Relaxed structures: NbSiSb

Films of NbSiSb with (100) faces were cut to different thicknesses. Each has the bulk's composition, and bare surfaces. The in-plane lattice was held at the bulk's, and all atoms relaxed.

NbSiSb (P4/nmm), relaxed in r2SCAN+SOC:
{"group": "P4/nmm", "origin": 2, "cell": {"a": 3.654, "c": 8.219}, "sites": [["Nb", "2c", 0.25, 0.25, 0.7611], ["Sb", "2c", 0.25, 0.25, 0.3835], ["Si", "2a", 0.25, 0.75, 0]]}

The (100) surface of NbSiSb (P4/nmm), 3.6 Å film, relaxed in r2SCAN:
6
Lattice="3.6543 0 0 0 8.2168 0 0 0 14.8134" pbc="T T F"
Sb 1.827 4.872 6.405
Si 0 0.129 6.627
Nb 1.827 1.99 6.778
Nb 0 6.227 8.036
Si 1.827 8.088 8.186
Sb 0 3.345 8.408

The (100) surface of NbSiSb (P4/nmm), 3.6 Å film, relaxed in PBEsol:
6
Lattice="3.6265 0 0 0 8.1616 0 0 0 14.8134" pbc="T T F"
Sb 1.813 4.849 6.446
Si 0 0.1 6.623
Nb 1.813 1.971 6.714
Nb 0 6.191 8.1
Si 1.813 8.061 8.191
Sb 0 3.313 8.367

The (100) surface of NbSiSb (P4/nmm), 3.6 Å film, relaxed in r2SCAN+SOC:
6
Lattice="3.6542 0 0 0 8.2194 0 0 0 14.8134" pbc="T T F"
Sb 1.827 4.873 6.393
Si 0 0.135 6.627
Nb 1.827 1.995 6.792
Nb 0 6.225 8.021
Si 1.827 8.084 8.186
Sb 0 3.347 8.42

The (100) surface of NbSiSb (P4/nmm), 5.4 Å film, relaxed in r2SCAN:
9
Lattice="3.6543 0 0 0 8.2168 0 0 0 16.6268" pbc="T T F"
Sb 1.827 4.944 6.435
Si 0 0.14 6.642
Nb 1.827 1.949 6.591
Sb 0 3.207 8.313
Nb 0 6.198 8.313
Si 1.827 8.213 8.313
Si 0 0.14 9.985
Nb 1.827 1.949 10.036
Sb 1.827 4.944 10.191

The (100) surface of NbSiSb (P4/nmm), 5.4 Å film, relaxed in PBEsol:
9
Lattice="3.6265 0 0 0 8.1616 0 0 0 16.6268" pbc="T T F"
Sb 1.813 4.915 6.451
Si 0 0.123 6.633
Nb 1.813 1.945 6.595
Si 1.813 0.001 8.313
Sb 0 3.184 8.313
Nb 0 6.155 8.313
Si 0 0.123 9.994
Nb 1.813 1.945 10.032
Sb 1.813 4.915 10.176

The (100) surface of NbSiSb (P4/nmm), 5.4 Å film, relaxed in r2SCAN+SOC:
9
Lattice="3.6542 0 0 0 8.2194 0 0 0 16.6268" pbc="T T F"
Sb 1.827 4.947 6.433
Si 0 0.139 6.641
Nb 1.827 1.949 6.593
Sb 0 3.209 8.313
Nb 0 6.199 8.313
Si 1.827 8.214 8.313
Si 0 0.139 9.986
Nb 1.827 1.949 10.034
Sb 1.827 4.947 10.194

The (100) surface of NbSiSb (P4/nmm), 7.3 Å film, relaxed in r2SCAN:
12
Lattice="3.6543 0 0 0 8.2168 0 0 0 18.4402" pbc="T T F"
Sb 1.827 4.931 6.41
Nb 1.827 1.931 6.617
Si 0 0.116 6.663
Sb 0 3.228 8.262
Nb 0 6.219 8.299
Si 1.827 8.205 8.314
Si 0 0.012 10.126
Nb 1.827 1.998 10.141
Sb 1.827 4.988 10.179
Nb 0 6.286 11.823
Si 1.827 8.1 11.777
Sb 0 3.286 12.031

The (100) surface of NbSiSb (P4/nmm), 7.3 Å film, relaxed in PBEsol:
12
Lattice="3.6265 0 0 0 8.1616 0 0 0 18.4402" pbc="T T F"
Sb 1.813 4.908 6.433
Nb 1.813 1.924 6.626
Si 0 0.101 6.659
Sb 0 3.206 8.269
Nb 0 6.173 8.312
Si 1.813 8.151 8.322
Si 0 0.011 10.118
Nb 1.813 1.988 10.128
Sb 1.813 4.956 10.172
Nb 0 6.238 11.814
Si 1.813 8.061 11.782
Sb 0 3.254 12.007

The (100) surface of NbSiSb (P4/nmm), 7.3 Å film, relaxed in r2SCAN+SOC:
12
Lattice="3.6542 0 0 0 8.2194 0 0 0 18.4402" pbc="T T F"
Sb 1.827 4.933 6.409
Nb 1.827 1.932 6.618
Si 0 0.118 6.662
Sb 0 3.228 8.263
Nb 0 6.221 8.298
Si 1.827 8.208 8.315
Si 0 0.011 10.125
Nb 1.827 1.998 10.143
Sb 1.827 4.991 10.177
Nb 0 6.287 11.822
Si 1.827 8.102 11.778
Sb 0 3.287 12.031

The (100) surface of NbSiSb (P4/nmm), 9.1 Å film, relaxed in r2SCAN:
15
Lattice="3.6543 0 0 0 8.2168 0 0 0 20.2536" pbc="T T F"
Sb 1.827 4.944 6.405
Si 0 0.112 6.647
Nb 1.827 1.928 6.607
Sb 0 3.219 8.244
Si 1.827 0.005 8.313
Nb 0 6.225 8.294
Si 0 0.014 10.127
Nb 1.827 1.976 10.127
Sb 1.827 5.043 10.127
Si 1.827 0.005 11.94
Sb 0 3.219 12.01
Nb 0 6.225 11.96
Si 0 0.112 13.607
Nb 1.827 1.928 13.646
Sb 1.827 4.944 13.848

The (100) surface of NbSiSb (P4/nmm), 9.1 Å film, relaxed in PBEsol:
15
Lattice="3.6265 0 0 0 8.1616 0 0 0 20.2536" pbc="T T F"
Sb 1.813 4.919 6.438
Si 0 0.096 6.646
Nb 1.813 1.923 6.624
Si 1.813 0.006 8.324
Sb 0 3.195 8.262
Nb 0 6.182 8.315
Si 0 0.014 10.127
Nb 1.813 1.968 10.127
Sb 1.813 5.005 10.127
Si 1.813 0.006 11.93
Nb 0 6.182 11.939
Sb 0 3.195 11.992
Si 0 0.096 13.608
Nb 1.813 1.923 13.629
Sb 1.813 4.919 13.816

The (100) surface of NbSiSb (P4/nmm), 9.1 Å film, relaxed in r2SCAN+SOC:
15
Lattice="3.6542 0 0 0 8.2194 0 0 0 20.2536" pbc="T T F"
Sb 1.827 4.946 6.404
Si 0 0.112 6.646
Nb 1.827 1.929 6.609
Sb 0 3.219 8.245
Si 1.827 0.005 8.314
Nb 0 6.227 8.293
Si 0 0.013 10.127
Nb 1.827 1.976 10.127
Sb 1.827 5.046 10.127
Si 1.827 0.005 11.94
Sb 0 3.219 12.009
Nb 0 6.227 11.96
Si 0 0.112 13.608
Nb 1.827 1.929 13.645
Sb 1.827 4.946 13.85
